Relaxed point defects in NaZr2Cu3O6 (C2/m)

Each is one defect in a periodic cell, named by the atoms that it adds and removes. Nearby atoms may have rearranged, and its site needn't be the most stable one. Unless it was free, the lattice is the bulk crystal's, which may come from another functional.

Zr in place of one O atom (Cu15Na5O29Zr11, charge -2), loosely relaxed in r2SCAN:
60
Lattice="-7.6597 0 5.782 0 9.9599 0 -6.687 4.98 -5.7626" pbc="T T T"
Zr -6.767 8.41 -5.663
O -7.583 10.098 -4.862
O -7.782 13.117 -4.858
O -7.096 6.771 -4.334
Cu -4.545 8.936 -3.5
Cu -7.614 13.162 -3.037
Zr -5.619 6.743 -2.852
Cu -6.775 9.602 -2.913
Cu -4.669 11.562 -2.868
Cu -4.539 4.093 -2.827
Cu -10.409 5.314 -2.797
Cu -8.461 6.677 -2.846
Cu -10.545 11.92 -2.823
O -5.173 5.219 -1.28
O -1.798 6.873 -1.349
O -7.27 6.938 -1.249
O -7.807 10.01 -1.204
O -7.574 13.078 -1.208
O -4.789 7.875 -1.07
O -2.163 10.058 -1.054
O -10.506 8.309 -1.002
O -10.413 11.938 -0.986
O -10.844 4.872 -0.877
O -4.696 11.512 -0.893
O -1.802 2.894 -0.808
Zr -5.682 3.31 -0.307
Zr -2.909 8.284 -0.262
Na -11.484 10.101 -0.307
Na -2.894 4.999 -0.172
Zr -8.586 8.342 -0.202
Na -8.578 4.907 -0.075
Zr -11.317 6.634 -0.023
Zr -8.554 11.624 -0.011
Na -5.803 9.871 0.06
Zr -3.031 1.551 0.326
Zr -5.731 6.647 0.35
Zr -11.462 13.258 0.393
O -4.034 3.322 0.914
O -9.458 6.772 0.868
O -6.753 1.955 1.045
O -6.492 4.859 0.995
O -3.737 9.679 1.049
O -9.247 9.949 1.033
O -12.598 11.595 0.982
O -3.841 6.786 1.103
O -6.872 8.142 1.146
O -9.543 3.083 1.178
O -12.341 5.379 1.388
Cu -10.312 7.383 2.652
Cu -3.863 2.833 2.832
Cu -6.63 4.839 2.821
Cu -9.857 9.943 2.831
Cu -6.457 2.08 2.892
Cu -6.573 8.169 2.96
Cu -10.069 2.969 3.081
O -6.94 4.933 4.617
O -6.466 2.089 4.779
O -6.499 8.218 4.785
Na -7.632 0.096 5.625
Zr -7.711 6.67 5.61

Zr in place of one O atom (Cu15Na5O29Zr11, charge -4), loosely relaxed in r2SCAN:
60
Lattice="-7.6597 0 5.782 0 9.9599 0 -6.687 4.98 -5.7626" pbc="T T T"
Zr -6.731 11.583 -5.655
Na -6.771 4.968 -5.645
O -7.776 6.807 -4.667
O -7.819 13.136 -4.634
O -7.491 9.955 -4.531
Cu -4.594 4.966 -3.127
Cu -4.024 7.298 -3.118
Cu -3.846 12.576 -3.132
Cu -7.613 7.026 -2.89
Cu -7.688 12.872 -2.864
Cu -10.447 11.773 -2.765
Cu -10.539 8.137 -2.736
Cu -7.86 9.97 -2.726
O -11.344 4.99 -1.189
Na -8.697 5.002 -1.19
O -4.598 7.965 -1.176
O -4.584 11.924 -1.158
O -5.078 4.965 -1.15
O -7.461 6.998 -1.094
O -7.464 12.926 -1.081
O -2.109 9.959 -0.973
O -1.875 6.733 -0.898
O -10.474 8.252 -0.911
O -8.006 9.982 -0.896
O -10.456 11.686 -0.934
O -1.971 3.292 -0.817
Na -5.78 9.952 -0.316
Zr -2.931 1.678 0.015
Zr -5.714 3.325 -0.034
Zr -5.745 6.601 -0.01
Zr -11.566 6.742 -0.001
Zr -2.944 8.269 -0.021
Zr -11.552 13.192 -0.045
Na -2.927 4.999 0.215
Na -11.536 9.98 0.162
Zr -8.624 8.251 0.322
Zr -8.623 11.735 0.336
O -9.509 3.686 0.369
O -9.504 6.314 0.391
O -3.784 9.95 1.044
O -6.393 4.965 1.122
O -12.66 8.195 1.058
O -6.666 8.184 1.055
O -9.45 10.007 1.144
O -6.658 11.699 1.051
O -12.626 11.801 1.128
O -3.996 3.091 1.203
O -3.973 6.851 1.175
Zr -9.769 5 1.923
Cu -7.311 4.424 2.845
Cu -4.434 9.966 2.762
Cu -6.825 1.795 2.923
Cu -6.927 8.256 2.915
Cu -9.271 7.468 3.021
Cu -9.462 10.04 2.985
Cu -9.139 2.697 3.123
O -6.754 1.736 4.796
O -6.937 5.042 4.779
O -6.756 8.148 4.778
Zr -7.705 3.372 5.733

Zr in place of one O atom (Cu15Na5O29Zr11, charge +3, atomic moments summing to 0.6 μB), loosely relaxed in r2SCAN:
60
Lattice="-7.6597 0 5.782 0 9.9599 0 -6.687 4.98 -5.7626" pbc="T T T"
O -7.73 13.154 -4.759
O -7.384 9.989 -4.678
O -7.578 6.65 -4.56
Cu -4.698 8.049 -3.182
Zr -6.205 5.866 -3.118
Cu -8.584 7.208 -2.889
Cu -7.635 9.948 -2.884
Cu -4.671 11.824 -2.871
Cu -7.664 13.193 -2.931
Cu -3.94 4.352 -2.807
Cu -10.436 5.095 -2.798
O -5.179 5.056 -1.395
O -7.337 6.835 -1.42
O -4.631 8.09 -1.18
O -1.787 6.832 -1.12
O -7.838 10.028 -1.083
O -2.23 10.048 -1.141
O -7.574 13.089 -1.102
O -1.764 3.099 -0.969
O -10.775 5.047 -0.961
O -10.537 8.163 -1.007
O -4.617 11.821 -1.042
O -10.396 11.888 -1.047
Zr -8.594 8.34 -0.151
Zr -5.763 3.343 -0.075
Zr -2.857 8.332 -0.116
Zr -0.005 3.39 -0.003
Na -8.573 4.964 0.046
Zr -5.674 6.722 0.041
Na -11.457 10.039 -0.033
Na -5.72 9.976 -0.018
Zr -11.481 13.282 0.015
Zr -2.899 1.638 0.127
Na -2.827 5.013 0.123
Zr -8.595 11.64 0.065
Zr -11.416 6.647 0.171
O -6.384 5.013 1.029
O -9.542 6.835 1.016
O -3.893 6.861 1.049
O -6.837 8.099 0.982
O -9.32 9.913 1.021
O -6.78 1.955 1.109
O -3.974 3.221 1.072
O -3.592 9.94 1.128
O -12.539 11.852 1.099
O -9.683 3.139 1.154
O -12.484 5.017 1.255
Cu -9.61 6.824 2.843
Cu -6.637 7.997 2.809
Cu -9.753 9.933 2.809
Cu -6.572 2.091 2.94
Cu -4.011 3.225 2.915
Cu -6.568 4.978 2.876
Cu -3.861 6.887 2.885
Cu -9.535 3.098 2.973
O -6.535 8.068 4.635
O -6.889 4.965 4.7
O -6.465 2.004 4.799
Na -7.656 9.996 5.205
Zr -7.656 6.686 5.766

Zr in place of one O atom (Cu15Na5O29Zr11, charge -1, atomic moments summing to 0.8 μB), loosely relaxed in r2SCAN:
60
Lattice="-7.6597 0 5.782 0 9.9599 0 -6.687 4.98 -5.7626" pbc="T T T"
Zr -6.746 8.42 -5.654
O -7.558 10.097 -4.824
O -7.806 13.131 -4.848
O -6.944 6.8 -4.311
Cu -4.495 8.907 -3.461
Cu -7.714 13.191 -3.019
Cu -8.406 6.629 -2.941
Cu -6.723 9.714 -2.925
Cu -4.756 11.496 -2.877
Cu -4.431 4.017 -2.776
Cu -10.359 5.262 -2.825
Zr -5.53 6.666 -2.833
Cu -10.56 11.944 -2.821
O -5.16 5.142 -1.287
O -7.244 6.932 -1.265
O -1.803 6.868 -1.333
O -7.823 10.03 -1.21
O -7.612 13.083 -1.192
O -4.758 7.818 -1.104
O -2.209 10.047 -1.097
O -10.509 8.269 -1.042
O -10.436 11.968 -0.986
O -10.84 4.923 -0.912
O -4.753 11.574 -0.946
O -1.792 2.89 -0.797
Zr -8.577 8.326 -0.267
Na -11.475 10.1 -0.276
Zr -5.756 3.319 -0.241
Zr -2.914 8.271 -0.235
Na -8.595 4.919 -0.076
Na -2.898 4.985 -0.065
Zr -11.318 6.65 0.01
Na -5.837 9.899 0.033
Zr -8.598 11.613 -0.013
Zr -3.083 1.546 0.279
Zr -5.751 6.663 0.349
Zr -11.487 13.31 0.349
O -4.072 3.283 0.94
O -9.45 6.796 0.862
O -6.518 4.89 1.018
O -3.796 9.707 1.003
O -9.297 9.926 1.006
O -12.621 11.691 1.013
O -6.808 1.967 1.067
O -3.86 6.797 1.11
O -6.879 8.165 1.115
O -9.592 3.091 1.201
O -12.281 5.244 1.399
Cu -10.269 7.312 2.669
Cu -3.811 2.83 2.822
Cu -6.647 4.876 2.847
Cu -9.797 9.945 2.812
Cu -6.517 2.098 2.912
Cu -6.604 8.184 2.934
Cu -9.844 2.952 3.088
O -6.923 4.954 4.652
O -6.461 2.095 4.793
O -6.523 8.226 4.758
Na -7.654 0.112 5.601
Zr -7.718 6.688 5.618

Zr in place of one O atom (Cu15Na5O29Zr11, charge -3, atomic moments summing to 0.8 μB), loosely relaxed in r2SCAN:
60
Lattice="-7.6597 0 5.782 0 9.9599 0 -6.687 4.98 -5.7626" pbc="T T T"
Zr -6.746 8.414 -5.635
O -7.57 10.111 -4.864
O -7.794 13.11 -4.865
O -7.128 6.729 -4.332
Cu -4.546 8.865 -3.494
Cu -7.634 13.164 -3.043
Zr -5.653 6.674 -2.891
Cu -6.744 9.636 -2.929
Cu -4.579 11.419 -2.879
Cu -4.542 4.015 -2.792
Cu -10.451 5.295 -2.803
Cu -8.488 6.647 -2.832
Cu -10.545 11.925 -2.839
O -1.795 6.873 -1.362
O -5.173 5.176 -1.278
O -7.273 6.922 -1.262
O -7.793 10.018 -1.24
O -7.554 13.083 -1.214
O -4.78 7.831 -1.116
O -10.52 8.327 -0.983
O -2.095 10.093 -0.97
O -10.421 11.94 -1
O -10.862 4.915 -0.868
O -1.784 2.905 -0.785
O -4.695 11.527 -0.816
Zr -5.675 3.298 -0.252
Zr -2.903 8.318 -0.31
Na -2.871 4.999 -0.186
Zr -8.58 8.366 -0.217
Na -11.479 10.119 -0.214
Na -8.581 4.922 -0.099
Zr -11.325 6.675 0.031
Zr -8.568 11.631 -0.025
Na -5.808 9.876 0.05
Zr -3.016 1.55 0.346
Zr -5.714 6.642 0.32
Zr -11.47 13.293 0.401
O -4.01 3.364 0.945
O -9.442 6.786 0.866
O -12.641 11.678 0.938
O -6.499 4.876 1.011
O -3.759 9.667 1.048
O -9.181 9.956 1.01
O -6.773 1.968 1.063
O -9.539 3.109 1.147
O -3.836 6.796 1.085
O -6.851 8.145 1.11
O -12.354 5.309 1.386
Cu -10.257 7.414 2.659
Cu -3.869 2.835 2.849
Cu -6.613 4.856 2.838
Cu -10.08 9.962 2.822
Cu -6.462 2.084 2.904
Cu -6.563 8.188 2.925
Cu -10.1 2.881 3.079
O -6.915 4.931 4.635
O -6.516 8.252 4.743
O -6.46 2.091 4.784
Na -7.62 0.11 5.601
Zr -7.704 6.69 5.595

Zr in place of one O atom (Cu15Na5O29Zr11, charge -5, atomic moments summing to 0.6 μB), relaxed in r2SCAN:
60
Lattice="-7.6597 0 5.782 0 9.9599 0 -6.687 4.98 -5.7626" pbc="T T T"
Na -6.788 4.971 -5.564
Zr -6.717 11.593 -5.646
O -7.803 6.837 -4.694
O -7.833 13.116 -4.603
O -7.473 9.959 -4.525
Cu -4.583 4.938 -3.159
Cu -4.036 7.278 -3.152
Cu -3.835 12.557 -3.085
Cu -7.639 7.008 -2.908
Cu -10.512 8.082 -2.782
Cu -10.449 11.805 -2.761
Cu -7.71 12.868 -2.83
Cu -7.837 9.969 -2.718
O -11.285 4.977 -1.228
Na -8.729 4.978 -1.155
O -5.119 4.959 -1.151
O -4.606 7.965 -1.174
O -4.639 11.92 -1.182
O -7.478 6.973 -1.104
O -10.448 8.219 -0.957
O -2.074 9.899 -0.967
O -7.494 12.938 -1.045
O -1.864 6.727 -0.894
O -7.984 9.984 -0.89
O -10.452 11.729 -0.93
O -1.974 3.363 -0.807
Na -5.782 9.947 -0.287
Zr -2.912 1.681 -0.125
Zr -5.727 3.324 -0.009
Zr -5.753 6.602 -0.022
Zr -11.572 6.723 -0.035
Zr -2.94 8.268 -0.029
Zr -11.559 13.223 0.002
Na -11.535 9.98 0.093
Na -2.929 5.01 0.258
Zr -8.639 8.241 0.336
O -9.51 6.306 0.417
Zr -8.639 11.704 0.373
O -9.518 3.673 0.456
O -12.643 8.201 1.017
O -6.668 8.187 1.047
O -3.778 9.977 0.991
O -9.523 9.961 1.087
O -6.658 11.681 1.051
O -12.612 11.8 1.141
O -3.98 3.064 1.157
O -6.352 4.977 1.152
O -3.982 6.858 1.181
Zr -9.759 5.04 1.981
Cu -4.388 9.998 2.721
Cu -7.307 4.37 2.843
Cu -6.885 1.726 2.932
Cu -6.965 8.317 2.922
Cu -9.291 7.526 3.032
Cu -9.364 10.168 2.966
Cu -9.122 2.693 3.142
O -6.767 1.686 4.818
O -6.905 5.075 4.798
O -6.747 8.171 4.8
Zr -7.699 3.384 5.694

Zr in place of one Na atom (Cu15Na4O30Zr11, charge +3), loosely relaxed in r2SCAN:
60
Lattice="-7.6597 0 5.782 0 9.9599 0 -6.687 4.98 -5.7626" pbc="T T T"
Zr -6.689 11.565 -5.71
O -7.601 6.617 -4.752
O -7.452 9.931 -4.7
O -7.615 13.321 -4.737
Cu -10.512 4.982 -2.873
Cu -5.015 4.988 -2.92
Cu -7.51 6.675 -2.901
Cu -4.835 8.041 -2.909
Cu -10.516 8.163 -2.864
Cu -7.687 9.955 -2.89
Cu -4.823 11.877 -2.896
Cu -7.524 13.253 -2.889
O -7.55 3.129 -1.071
O -5.036 4.987 -1.094
O -7.536 6.836 -1.08
O -4.665 8.124 -1.09
O -7.892 9.967 -1.083
O -10.431 11.787 -1.063
O -4.639 11.801 -1.078
O -1.788 3.084 -1.04
O -10.764 4.991 -1.048
O -1.759 6.872 -1.027
O -10.447 8.124 -1.045
O -1.876 9.964 -1.002
Na -2.89 4.981 -0.094
Zr -2.942 1.702 0.047
Zr -5.758 3.335 -0.009
Na -8.591 4.982 0.027
Zr -5.761 6.629 0.02
Zr -11.391 6.671 0.033
Zr -8.578 8.314 -0.006
Zr -2.952 8.268 -0.014
Na -5.749 9.962 -0.013
Zr -8.582 11.61 0.022
Zr -11.399 13.244 -0.03
Na -11.449 9.961 0.105
O -12.463 4.978 1.02
O -12.579 8.07 1.043
O -9.7 3.142 1.094
O -3.91 3.158 1.079
O -6.448 4.977 1.097
O -9.675 6.819 1.105
O -3.893 6.815 1.061
O -6.804 8.108 1.092
O -9.304 9.956 1.109
O -3.575 9.952 1.063
O -6.789 11.814 1.082
O -12.549 11.857 1.055
Cu -6.813 1.693 2.9
Cu -9.516 3.064 2.912
Cu -6.653 4.988 2.904
Cu -3.824 6.778 2.881
Cu -9.506 6.9 2.924
Cu -6.828 8.265 2.913
Cu -9.327 9.955 2.936
O -6.721 1.626 4.747
O -6.888 5.011 4.713
O -6.736 8.321 4.763
Zr -7.646 3.378 5.726
Zr -7.65 0.003 5.774

Zr in place of one Na atom (Cu15Na4O30Zr11, charge +2, atomic moments summing to 0.8 μB), loosely relaxed in r2SCAN:
60
Lattice="-7.6597 0 5.782 0 9.9599 0 -6.687 4.98 -5.7626" pbc="T T T"
Zr -6.678 11.582 -5.696
O -7.572 6.57 -4.801
O -7.584 13.364 -4.789
O -7.468 9.938 -4.703
Cu -5.074 4.984 -2.955
Cu -7.481 6.645 -2.941
Cu -4.824 8.057 -2.869
Cu -10.485 8.175 -2.851
Cu -7.697 9.956 -2.898
Cu -10.494 11.744 -2.867
Cu -4.8 11.858 -2.852
Cu -7.493 13.289 -2.932
O -7.538 3.13 -1.106
O -5.063 4.98 -1.119
O -7.533 6.837 -1.111
O -4.637 8.12 -1.055
O -7.881 9.961 -1.094
O -10.441 11.829 -1.05
O -1.787 3.072 -1.02
O -10.778 4.988 -0.994
O -1.762 6.889 -1.012
O -10.446 8.091 -1.035
O -2.008 9.966 -0.997
O -4.617 11.803 -1.037
Na -2.899 4.981 -0.142
Zr -5.757 3.326 0.003
Na -8.587 4.981 -0.006
Zr -5.762 6.633 0.011
Zr -8.574 8.316 0
Na -5.749 9.961 -0.032
Zr -8.579 11.606 0.001
Zr -2.922 1.691 0.121
Zr -11.412 6.676 0.09
Zr -2.935 8.274 0.067
Na -11.451 9.965 0.078
Zr -11.41 13.245 0.058
O -12.529 4.98 0.976
O -9.66 3.136 1.117
O -3.91 3.189 1.097
O -6.453 4.98 1.099
O -9.651 6.822 1.125
O -3.9 6.78 1.079
O -12.566 8.112 1.09
O -6.8 8.1 1.074
O -9.344 9.963 1.062
O -3.62 9.953 1.123
O -12.539 11.816 1.108
O -6.799 11.815 1.066
Cu -3.906 0.007 2.938
Cu -6.915 1.293 2.872
Cu -9.512 3.052 2.934
Cu -6.661 4.997 2.906
Cu -9.491 6.924 2.942
Cu -6.927 8.643 2.888
Cu -9.162 9.953 2.93
O -6.641 1.742 4.743
O -6.899 5.008 4.715
O -6.652 8.204 4.766
Zr -7.644 9.96 5.448
Zr -7.639 3.368 5.755

Zr in place of one Cu atom (Cu14Na5O30Zr11, charge +3), loosely relaxed in r2SCAN:
60
Lattice="-7.6597 0 5.782 0 9.9599 0 -6.687 4.98 -5.7626" pbc="T T T"
O -7.329 9.959 -4.622
O -7.46 6.516 -4.547
O -7.461 13.404 -4.547
Zr -6.338 4.974 -3.566
Cu -10.457 8.157 -2.911
Cu -10.462 11.766 -2.91
Cu -7.951 7.064 -2.816
Cu -4.632 8.267 -2.837
Cu -7.635 9.961 -2.813
Cu -4.643 11.654 -2.832
Cu -7.984 12.845 -2.821
Cu -10.331 4.967 -2.718
O -5.542 4.979 -1.618
O -10.359 8.087 -1.076
O -2.256 9.96 -1.056
O -10.361 11.835 -1.075
O -7.649 6.858 -1.029
O -4.622 8.168 -1.021
O -7.883 9.957 -0.997
O -4.615 11.752 -1.017
O -7.648 13.064 -1.037
O -1.702 3.03 -0.908
O -10.64 4.979 -0.916
O -1.701 6.936 -0.912
Zr -5.764 3.321 -0.136
Zr -5.76 6.635 -0.142
Na -11.42 9.959 -0.056
Zr -11.398 6.678 0.012
Zr -14.227 8.325 0.048
Zr -14.229 11.592 0.045
Zr -11.401 13.245 0.018
Zr -2.88 1.642 0.097
Na -2.743 4.98 0.088
Zr -8.604 8.32 0.131
Zr -2.889 8.317 0.091
Na -5.718 9.959 0.094
Zr -8.603 11.6 0.12
Na -8.579 4.979 0.251
O -6.735 1.911 1.042
O -3.927 3.206 1.024
O -12.462 4.979 1.034
O -6.29 4.981 1.025
O -3.928 6.758 1.025
O -6.736 8.043 1.043
O -9.424 9.96 1.138
O -9.706 3.077 1.21
O -9.704 6.877 1.207
O -12.489 8.081 1.151
O -3.483 9.959 1.241
O -12.493 11.844 1.155
Cu -6.569 2.094 2.841
Cu -6.564 7.874 2.842
Cu -6.511 4.977 2.87
Cu -9.875 9.963 2.899
Cu -9.499 2.955 3.028
Cu -9.501 7.006 3.025
O -6.472 1.977 4.656
O -6.861 4.978 4.705
O -6.477 7.984 4.657
Na -7.612 9.962 4.719

Zr in place of one Cu atom (Cu14Na5O30Zr11, charge +2, atomic moments summing to 0.7 μB), loosely relaxed in r2SCAN:
60
Lattice="-7.6597 0 5.782 0 9.9599 0 -6.687 4.98 -5.7626" pbc="T T T"
O -7.539 6.552 -4.621
O -7.363 9.96 -4.635
O -7.544 13.365 -4.623
Zr -6.16 4.981 -3.37
Cu -10.451 8.14 -2.908
Cu -10.461 11.786 -2.904
Cu -7.901 7.013 -2.843
Cu -4.678 8.215 -2.841
Cu -7.628 9.958 -2.825
Cu -4.694 11.7 -2.838
Cu -7.913 12.912 -2.843
Cu -10.347 4.963 -2.743
O -5.356 4.98 -1.473
O -10.365 8.09 -1.075
O -2.272 9.963 -1.08
O -10.363 11.83 -1.073
O -1.732 3.062 -0.952
O -7.622 6.836 -1.042
O -1.73 6.901 -0.958
O -4.618 8.157 -1.018
O -7.86 9.962 -1.01
O -4.619 11.756 -1.018
O -7.63 13.086 -1.041
O -10.643 4.979 -0.94
Zr -5.74 3.317 -0.106
Zr -5.739 6.641 -0.095
Na -11.447 9.96 -0.053
Na -2.778 4.981 0.029
Zr -11.413 6.669 0.01
Zr -11.415 13.249 0.012
Zr -2.844 1.64 0.107
Zr -14.268 8.305 0.06
Zr -8.594 8.318 0.089
Zr -2.845 8.322 0.103
Na -5.702 9.96 0.088
Zr -14.271 11.616 0.065
Zr -8.597 11.601 0.098
Na -8.575 4.978 0.228
O -6.743 1.897 1.046
O -3.916 3.2 1.029
O -3.912 6.763 1.033
O -12.381 4.978 1.065
O -6.317 4.978 1.054
O -12.488 8.103 1.13
O -6.746 8.061 1.05
O -9.407 9.956 1.114
O -12.488 11.816 1.132
O -9.695 3.083 1.179
O -9.689 6.872 1.171
O -3.536 9.961 1.21
Cu -6.594 2.06 2.851
Cu -6.555 4.976 2.891
Cu -6.585 7.907 2.854
Cu -9.849 9.958 2.88
Cu -9.507 2.988 2.997
Cu -9.515 6.972 2.99
O -6.495 1.954 4.665
O -6.902 4.98 4.718
O -6.499 8.005 4.669
Na -7.659 9.961 4.904
